Relaxed structures: C2/m TiO(20-1) on C2/m CuAl(001)

3 cells of TiO(20-1) on 3 of CuAl(001), with [1-32] along [1-30]; the film is strained by −2.9% and −3.7% in the plane and +1.7% along its normal. The learned potential PET-MAD placed the film on the substrate, for up to three pairs of terminations. DFT then relaxed up to 6 Å on each side of the interface, with the rest of the substrate held and the rest of the film rigid, and the same atoms of each slab alone.

The interface (45 Al, 45 Cu, 45 O and 45 Ti atoms), relaxed in r2SCAN+rVV10:
180
Lattice="6.0933 5.966 0 -6.0933 5.966 0 0 0 40.96" pbc="T T F"
Cu -0.007 0.29 6.665
Cu -2.038 6.256 6.665
Cu 2.024 6.256 6.665
Al -4.069 7.652 6.66
Al -0.007 7.652 6.66
Al 4.055 7.652 6.66
Al -4.068 4.882 6.805
Al -0.006 4.882 6.805
Al 4.056 4.882 6.805
Cu -0.005 2.494 7.81
Cu -2.036 8.46 7.81
Cu 2.026 8.46 7.81
Cu -2.036 4.038 7.856
Cu 2.026 4.038 7.856
Cu -0.005 10.004 7.856
Al 0 0.186 9.152
Al -2.031 6.152 9.152
Al 2.031 6.152 9.152
Al -2.032 2.207 9.397
Al 2.03 2.207 9.397
Al -0.001 8.173 9.397
Al -4.066 4.18 9.643
Al -0.004 4.18 9.643
Al 4.058 4.18 9.643
Cu -0.001 1.933 10.892
Cu -4.064 6.29 10.858
Cu -0.002 6.29 10.858
Cu 4.061 6.29 10.858
Cu -2.033 7.899 10.892
Cu 2.03 7.899 10.892
Al -2.031 5.571 12.147
Al 2.031 5.571 12.147
Al 0 11.537 12.147
Al -2.031 2.684 12.199
Al 2.031 2.684 12.199
Cu -4.062 4.128 12.173
Cu 0 4.128 12.173
Cu 4.062 4.128 12.173
Al 0 8.65 12.199
Cu 0 1.987 13.518
Cu -4.062 6.315 13.451
Cu 0 6.315 13.451
Cu 4.062 6.315 13.451
Cu -2.031 7.953 13.518
Cu 2.031 7.953 13.518
Al -4.062 4.069 14.762
Al 0 4.069 14.762
Al 4.062 4.069 14.762
Al 0 0.113 14.978
Al -2.031 6.079 14.978
Al 2.031 6.079 14.978
Al -2.031 2.123 15.193
Al 2.031 2.123 15.193
Al 0 8.088 15.193
Cu -2.031 4.204 16.437
Cu 2.031 4.204 16.437
Cu 0 10.17 16.437
Cu -4.062 5.842 16.505
Cu 0 5.842 16.505
Cu 4.062 5.842 16.505
Al 0.002 0.614 17.806
Cu -2.029 2.064 17.77
Cu 2.033 2.068 17.776
Al 0.002 3.529 17.786
Al -2.025 6.575 17.804
Al 2.032 6.576 17.807
Cu 0.006 8.034 17.788
Al -2.027 9.482 17.784
Al 2.034 9.491 17.784
Cu -2.031 4.22 19.086
Cu 2.04 4.235 19.076
Cu -4.055 5.884 19.087
Cu 0.007 5.888 19.116
Cu 4.061 5.877 19.085
Cu 0.003 10.21 19.079
Al -1.982 1.945 20.4
Al 1.991 1.954 20.411
Al 0.014 7.96 20.446
Al 0.019 4.091 20.705
Al 4.107 4.145 20.698
Al -4.104 4.15 20.698
Al 0.001 0.073 20.823
Al -2.003 6.021 20.782
Al 2.027 6.013 20.818
Cu -2.046 3.821 21.857
Cu 2.072 3.808 21.928
Cu -2.039 8.089 21.877
Cu 2.069 8.099 21.914
Cu 0.002 2.101 22.096
Cu 0 9.84 22.131
Ti -2.006 5.945 23.668
Ti 1.993 5.943 23.818
Ti -6.049 5.965 23.842
O -4.029 5.968 23.849
Ti -2.018 1.983 23.891
Ti -4.017 4.01 23.892
Ti 4.052 3.987 23.878
Ti -4.038 7.921 23.921
Ti 0.03 3.897 23.964
O 4.062 5.969 23.983
Ti 0.036 8.025 23.983
O 2.026 7.953 23.987
O 2.021 3.958 24.089
O -1.992 7.916 24.142
O -1.99 3.998 24.21
Ti 0.104 1.97 25.893
Ti 0.113 5.957 25.921
Ti 0.113 9.948 25.872
O -1.984 1.985 26.023
O -4.075 3.998 26.023
O -1.95 5.962 26.023
O 2.005 5.971 26.003
O 5.996 5.959 25.973
O -4.08 7.911 26.032
O -1.977 9.931 26.021
O -0.084 3.962 26.056
Ti 3.905 5.959 26.137
O -0.083 7.957 26.055
Ti -2.172 7.934 26.228
Ti -2.166 3.985 26.261
O -0.043 1.974 28.034
O -0.046 9.941 28.02
Ti -4.04 3.974 28.114
Ti 3.994 3.98 28.138
O -0.038 5.96 28.061
Ti 2.053 5.959 28.094
Ti -4.036 7.946 28.114
Ti 3.994 7.933 28.138
Ti -0.165 3.968 28.198
O 1.932 3.972 28.208
O -4.163 5.96 28.217
Ti -2.095 5.963 28.15
Ti 5.925 5.957 28.188
Ti -0.165 7.949 28.195
O 1.932 7.948 28.21
Ti -2.055 3.969 30.131
Ti 4.038 5.958 30.131
Ti -2.055 7.947 30.131
O 1.937 1.987 30.225
O -0.103 3.962 30.23
O 3.947 3.969 30.222
O -2.147 5.958 30.222
O 1.937 5.964 30.225
O 5.99 5.951 30.23
O -0.103 7.939 30.23
O 3.947 7.946 30.222
O 1.937 9.941 30.225
Ti 1.843 3.976 30.334
Ti -4.25 5.964 30.334
Ti 1.843 7.953 30.334
O -0.132 1.98 32.335
Ti 1.938 1.977 32.35
O -2.107 3.973 32.251
Ti -0.038 3.967 32.338
Ti 3.872 3.973 32.343
Ti -2.222 5.962 32.343
O -0.132 5.957 32.335
Ti 1.938 5.955 32.35
O 3.986 5.961 32.251
Ti 6.055 5.956 32.338
Ti -0.038 7.945 32.338
O -2.107 7.95 32.251
Ti 3.872 7.95 32.343
O -0.132 9.934 32.335
Ti 1.938 9.932 32.35
Ti -0.259 1.979 34.331
Ti 2.049 3.975 34.328
Ti -4.045 5.963 34.328
Ti -0.259 5.957 34.331
Ti 2.049 7.952 34.328
Ti -0.259 9.934 34.331
O 3.955 3.968 34.392
O -2.138 5.957 34.392
O 3.955 7.946 34.392
O 1.803 1.98 34.464
O -0.06 3.971 34.461
O 1.803 5.958 34.464
O 6.033 5.959 34.461
O -0.06 7.948 34.461
O 1.803 9.935 34.464

The strained slab of C2/m TiO(20-1) alone (45 O and 45 Ti atoms), relaxed in r2SCAN+rVV10:
90
Lattice="6.0933 5.966 0 -6.0933 5.966 0 0 0 24" pbc="T T F"
O -1.932 3.942 6.616
O 2.055 3.942 6.562
O -4.038 5.931 6.562
O 4.162 5.931 6.616
O -1.932 7.92 6.616
O 2.055 7.92 6.563
Ti -1.955 1.954 6.986
Ti -4.023 3.942 7.046
Ti 0.088 3.942 7.015
Ti -6.005 5.931 7.015
Ti -1.955 5.931 6.986
Ti 2.07 5.931 7.046
Ti -4.023 7.92 7.046
Ti 0.088 7.919 7.015
Ti -1.955 9.909 6.986
Ti 0.127 1.954 8.825
Ti -2.056 3.942 8.835
Ti 0.127 5.931 8.825
Ti 4.038 5.931 8.835
Ti -2.056 7.92 8.835
Ti 0.127 9.908 8.825
O -1.983 1.954 9.018
O -4.009 3.943 9.011
O -1.983 5.931 9.018
O 2.084 5.931 9.011
O -4.009 7.92 9.011
O -1.983 9.908 9.018
O 0.012 3.942 9.066
O 0.012 7.92 9.066
O 0.012 11.897 9.066
O 0.034 1.953 10.981
Ti -3.947 3.944 11.048
O 0.034 5.931 10.981
Ti 2.146 5.933 11.048
Ti -3.947 7.921 11.048
O 0.034 9.908 10.981
Ti -0.079 3.942 11.148
Ti -2.025 5.931 11.095
Ti 6.014 5.931 11.148
Ti -0.079 7.919 11.148
Ti 4.068 7.92 11.095
Ti -2.025 9.908 11.095
O 2.011 3.944 11.151
O -4.082 5.933 11.151
O 2.011 7.921 11.151
Ti -1.962 3.942 13.074
Ti 4.131 5.931 13.074
Ti -1.962 7.919 13.074
O -0.011 3.935 13.172
O -2.054 5.93 13.165
O 2.03 5.936 13.167
O -4.064 7.925 13.167
O -0.011 7.912 13.172
O 4.039 7.919 13.165
O -2.054 9.908 13.165
O 2.03 9.914 13.167
O -0.011 11.889 13.172
Ti 1.936 3.948 13.277
Ti -4.158 5.937 13.277
Ti 1.936 7.926 13.277
O -2.015 3.945 15.193
O 4.079 5.934 15.193
O -2.014 7.923 15.193
O -0.039 1.952 15.277
Ti 0.054 3.94 15.28
Ti 3.964 3.946 15.285
Ti -6.039 5.929 15.28
Ti -2.129 5.934 15.285
O -0.039 5.93 15.277
Ti 2.031 5.928 15.292
Ti -4.062 7.916 15.292
Ti 0.054 7.918 15.28
Ti 3.964 7.923 15.285
O -0.039 9.907 15.277
Ti 2.031 9.905 15.292
Ti -0.166 1.952 17.273
Ti 2.141 3.947 17.271
Ti -3.952 5.936 17.271
O -2.046 5.93 17.335
Ti -0.166 5.929 17.273
Ti 2.141 7.925 17.271
O 4.047 7.918 17.335
O -2.046 9.907 17.335
Ti -0.166 9.907 17.273
O 1.895 1.953 17.406
O 0.032 3.943 17.404
O 1.895 5.93 17.406
O 0.032 7.921 17.404
O 1.895 9.908 17.406
O 0.032 11.898 17.404

The interface (45 Al, 45 Cu, 45 O and 45 Ti atoms), relaxed in r2SCAN+rVV10:
180
Lattice="6.0933 5.966 0 -6.0933 5.966 0 0 0 40.96" pbc="T T F"
Cu -0.001 2.421 6.526
Cu -2.032 8.387 6.526
Cu 2.03 8.387 6.526
Cu -2.035 4.031 6.574
Cu 2.027 4.031 6.574
Cu -0.004 9.997 6.574
Al -0.003 0.181 7.652
Al -2.033 2.011 7.724
Al 2.029 2.011 7.724
Al -2.034 6.147 7.652
Al 2.028 6.147 7.652
Al -0.002 7.977 7.724
Al -4.068 4.26 8.062
Al -0.006 4.26 8.062
Al 4.056 4.26 8.062
Cu -0.002 1.959 9.389
Cu -4.064 6.312 9.392
Cu -0.002 6.312 9.392
Cu 4.061 6.312 9.392
Cu -2.034 7.925 9.389
Cu 2.029 7.925 9.389
Al -2.031 5.558 10.613
Al 2.031 5.558 10.613
Al 0 11.524 10.613
Al -2.032 2.704 10.666
Al 2.03 2.704 10.666
Cu -4.065 4.131 10.655
Cu -0.003 4.131 10.655
Cu 4.059 4.131 10.655
Al -0.001 8.67 10.666
Cu -4.062 6.315 11.92
Cu 0 6.315 11.92
Cu 4.062 6.315 11.92
Cu 0 1.987 11.987
Cu -2.031 7.953 11.987
Cu 2.031 7.953 11.987
Al -4.062 4.069 13.231
Al 0 4.069 13.231
Al 4.062 4.069 13.231
Al 0 0.113 13.447
Al -2.031 6.079 13.447
Al 2.031 6.079 13.447
Al -2.031 2.123 13.662
Al 2.031 2.123 13.662
Al 0 8.088 13.662
Cu -2.031 4.204 14.906
Cu 2.031 4.204 14.906
Cu 0 10.17 14.906
Cu -4.062 5.842 14.974
Cu 0 5.842 14.974
Cu 4.062 5.842 14.974
Al 0 3.508 16.226
Al -2.031 9.474 16.226
Al 2.031 9.474 16.226
Al 0 0.62 16.277
Cu -2.031 2.064 16.252
Cu 2.031 2.064 16.252
Al -2.031 6.586 16.277
Al 2.031 6.586 16.277
Cu 0 8.03 16.252
Cu -2.024 4.257 17.548
Cu 2.041 4.26 17.539
Cu -0.009 10.223 17.548
Cu -4.056 5.888 17.603
Cu 0 5.891 17.61
Cu 4.063 5.901 17.62
Al 2.058 2.038 18.815
Al -0.024 7.984 18.824
Al -2.021 2.014 18.889
Al 2.037 9.931 19.027
Al 0.015 3.994 19.051
Al 4.057 4.032 19.11
Al 0.039 0.058 19.301
Al 2.023 6.034 19.293
Al -2.05 5.995 19.358
Cu -0.003 2.163 20.599
Cu -2 8.087 20.616
Cu 2.047 8.133 20.627
Cu 0 9.708 20.619
Cu 2.042 3.734 20.674
Cu -2.001 3.793 20.68
Al -4.069 4.491 21.735
Al -4.065 7.362 21.66
Al 0.037 4.476 21.838
Cu 2.064 5.939 21.794
Al 0.036 7.42 21.801
Cu 0.005 11.9 21.817
Al 4.088 4.33 21.944
Al 4.087 7.549 21.912
Cu -2.033 5.949 22.055
O 0.039 3.989 23.74
O 0.04 7.924 23.709
Ti 2.203 7.892 23.813
Ti -0.114 1.936 23.932
Ti 2.2 4.024 23.86
O 2.003 2.019 24.046
Ti -2.009 4.095 23.999
Ti -2.011 7.832 23.978
Ti -0.094 9.97 23.952
Ti -4.161 5.958 24.092
Ti 4.098 5.958 24.118
O 2.016 9.889 24.096
Ti 0.045 5.962 24.16
O 2.075 5.968 24.425
O 6.062 5.954 24.381
Ti -1.94 2.012 25.99
Ti -1.935 5.959 25.969
Ti -1.94 9.899 25.98
O -0.041 2.075 26.083
O -2.146 3.989 26.105
O 2.082 3.968 26.098
O -2.149 7.926 26.091
O 2.087 7.947 26.103
O -0.038 9.837 26.094
Ti 1.854 1.985 26.188
O -4.037 5.957 26.195
O -0.012 5.961 26.183
O 3.978 5.955 26.21
Ti 1.858 9.926 26.217
Ti 1.918 5.96 26.426
O 4.014 3.958 28.137
O -2.093 5.957 28.12
O 4.014 7.952 28.143
Ti 0.011 1.983 28.188
Ti 1.961 3.938 28.23
Ti 0.005 5.958 28.239
Ti 1.961 7.969 28.235
Ti 0.014 9.933 28.194
Ti -2.199 3.969 28.287
O -0.105 3.965 28.309
Ti -4.144 5.962 28.252
Ti 3.899 5.955 28.306
O 5.986 5.959 28.293
Ti -2.196 7.944 28.286
O -0.104 7.95 28.311
Ti 2.002 1.978 30.227
Ti 2.001 5.956 30.227
Ti 2.002 9.933 30.227
O -0.1 1.984 30.321
O -2.14 3.96 30.326
O 1.91 3.967 30.318
O 3.953 5.949 30.326
O -4.183 5.955 30.318
O -0.1 5.962 30.321
O -2.14 7.937 30.326
O 1.91 7.944 30.318
O -0.1 9.939 30.321
Ti -0.194 3.973 30.43
Ti 5.899 5.962 30.43
Ti -0.194 7.951 30.43
O 1.949 1.982 32.347
O 1.949 5.959 32.347
O 1.949 9.936 32.347
Ti -0.099 1.975 32.446
Ti -2.075 3.965 32.434
Ti 1.835 3.971 32.439
O 3.925 3.966 32.431
Ti -4.258 5.959 32.439
O -2.169 5.955 32.431
Ti -0.099 5.952 32.446
Ti 4.018 5.954 32.434
Ti -2.075 7.942 32.434
Ti 1.835 7.948 32.439
O 3.925 7.943 32.431
Ti -0.099 9.93 32.446
Ti 0.012 3.973 34.425
Ti 3.798 3.966 34.427
Ti -6.082 5.961 34.425
Ti -2.296 5.954 34.427
Ti 0.012 7.95 34.425
Ti 3.798 7.943 34.427
O 1.918 3.966 34.489
O -4.175 5.955 34.489
O 1.918 7.944 34.489
O -0.234 1.978 34.56
O -2.097 3.969 34.557
O -0.234 5.956 34.56
O 3.996 5.957 34.557
O -2.097 7.946 34.557
O -0.234 9.933 34.56

The interface (45 Al, 45 Cu, 45 O and 45 Ti atoms), relaxed in r2SCAN+rVV10:
180
Lattice="6.0933 5.966 0 -6.0933 5.966 0 0 0 40.96" pbc="T T F"
Al -0.003 0.045 6.631
Al -2.037 2.29 6.64
Al 2.025 2.29 6.64
Al -2.034 6.011 6.631
Al 2.028 6.011 6.631
Al -0.006 8.256 6.64
Al -4.069 4.137 6.995
Al -0.007 4.137 6.995
Al 4.056 4.137 6.995
Cu -0.003 1.963 8.232
Cu -4.064 6.32 8.195
Cu -0.002 6.32 8.195
Cu 4.061 6.32 8.195
Cu -2.034 7.929 8.232
Cu 2.028 7.929 8.232
Al -2.033 2.708 9.541
Al 2.029 2.708 9.541
Al -2.033 5.584 9.506
Al 2.029 5.584 9.506
Al -0.002 8.674 9.541
Al -0.002 11.55 9.506
Cu -4.066 4.15 9.572
Cu -0.004 4.15 9.572
Cu 4.058 4.15 9.572
Cu -4.064 6.332 10.831
Cu -0.002 6.332 10.831
Cu 4.06 6.332 10.831
Cu -0.002 1.979 10.855
Cu -2.033 7.945 10.855
Cu 2.029 7.945 10.855
Al -4.062 4.069 12.102
Al 0 4.069 12.102
Al 4.062 4.069 12.102
Al 0 0.113 12.318
Al -2.031 6.079 12.318
Al 2.031 6.079 12.318
Al -2.031 2.123 12.533
Al 2.031 2.123 12.533
Al 0 8.088 12.533
Cu -2.031 4.204 13.777
Cu 2.031 4.204 13.777
Cu -4.062 5.842 13.845
Cu 0 5.842 13.845
Cu 4.062 5.842 13.845
Cu 0 10.17 13.777
Al 0 0.62 15.148
Cu -2.031 2.064 15.123
Cu 2.031 2.064 15.123
Al 0 3.508 15.097
Al -2.031 6.586 15.148
Al 2.031 6.586 15.148
Cu 0 8.03 15.123
Al -2.031 9.474 15.097
Al 2.031 9.474 15.097
Cu -2.031 4.252 16.401
Cu 2.031 4.252 16.401
Cu 0 10.218 16.401
Cu -4.062 5.889 16.468
Cu 0 5.889 16.468
Cu 4.062 5.889 16.468
Al -2.033 1.999 17.729
Al -4.055 7.959 17.731
Al 0.007 7.957 17.715
Al 0.011 4.021 17.934
Al 4.047 4.024 17.946
Al -4.048 4.034 17.953
Al -0.003 0.06 18.131
Al -2.014 6.015 18.177
Al 2.028 6.019 18.176
Cu 0.019 2.119 19.336
Cu 0.008 9.778 19.343
Cu -2.021 3.801 19.416
Cu -2.031 8.092 19.383
Cu 2.031 8.12 19.416
Cu 2.029 3.764 19.466
Cu -0.006 11.924 20.743
Al 4.048 4.532 20.821
Al 0.036 4.551 20.815
Cu -2.006 5.96 20.814
Cu 2.047 5.961 20.754
Al 0.035 7.385 20.795
Al 4.051 7.407 20.803
Al -4.048 4.548 20.933
Al -4.052 7.368 20.94
Cu 0.002 2.285 21.8
Cu 0.004 9.637 21.814
Cu -2.001 3.713 21.915
Cu -2.003 8.219 21.885
Cu 2.045 3.826 22.121
Cu 2.045 8.097 22.095
Ti -6.015 5.958 23.425
Ti -2.089 5.956 23.686
Ti 2.091 5.953 23.777
O 4.134 5.952 23.805
Ti -1.967 1.942 23.91
Ti 0.007 3.947 23.888
Ti 0.004 7.953 23.885
Ti -1.97 9.96 23.912
Ti 2.069 2.059 23.956
O -2.026 3.969 24.046
O -0.008 5.951 23.964
Ti 2.069 9.845 23.961
O -2.026 7.934 24.051
O 0.056 1.877 24.183
O 0.056 10.026 24.168
Ti 2.151 3.975 25.874
Ti -3.922 5.949 25.938
O 1.941 5.949 25.939
Ti 2.151 7.923 25.875
O 0.065 3.952 26.023
O 4.059 3.996 26.03
O -2.045 5.95 25.986
O 0.065 7.946 26.025
O 4.059 7.903 26.032
O 1.964 1.975 26.06
O -5.982 5.948 26.097
Ti -0.153 5.95 26.119
O 1.965 9.923 26.06
Ti -0.123 1.938 26.236
Ti -0.123 9.959 26.229
O 2 3.966 28.021
O 1.999 7.93 28.022
Ti -1.994 1.97 28.116
Ti -0.052 3.974 28.135
O -4.083 5.948 28.067
Ti -1.99 5.95 28.088
Ti -0.052 7.924 28.135
Ti -1.992 9.929 28.116
Ti 1.885 1.972 28.203
O -2.113 3.962 28.212
Ti 1.873 5.948 28.19
O 3.97 5.949 28.219
Ti 6.04 5.947 28.169
O -2.112 7.938 28.212
Ti 1.884 9.924 28.202
Ti -0.011 1.97 30.135
Ti -0.011 5.947 30.135
Ti -0.011 9.925 30.135
O 1.941 1.963 30.233
O -0.103 3.958 30.226
O 3.981 3.965 30.229
O 1.941 5.94 30.233
O 5.991 5.947 30.226
O -2.112 5.953 30.229
O -0.103 7.936 30.226
O 3.981 7.942 30.229
O 1.941 9.918 30.233
Ti -2.206 3.965 30.338
Ti 3.887 5.954 30.338
Ti -2.206 7.942 30.338
O -0.063 1.973 32.255
Ti 2.006 1.968 32.342
Ti -0.178 3.962 32.346
O 1.912 3.958 32.339
O -4.181 5.946 32.339
Ti 2.006 5.946 32.342
O -0.063 5.951 32.255
Ti 5.916 5.951 32.346
Ti -0.178 7.94 32.346
O 1.912 7.935 32.339
O -0.063 9.928 32.255
Ti 2.006 9.923 32.342
Ti 3.982 3.955 32.353
Ti -2.111 5.944 32.353
Ti 3.982 7.933 32.353
Ti -2.001 3.964 34.332
Ti 1.785 3.957 34.335
Ti -4.308 5.946 34.335
Ti 4.093 5.953 34.332
Ti -2.001 7.941 34.332
Ti 1.785 7.935 34.335
O -0.094 3.958 34.396
O 5.999 5.947 34.396
O -0.094 7.935 34.396
O 1.984 1.971 34.465
O 3.847 3.958 34.467
O -2.246 5.947 34.467
O 1.984 5.949 34.465
O 3.847 7.936 34.467
O 1.984 9.926 34.465
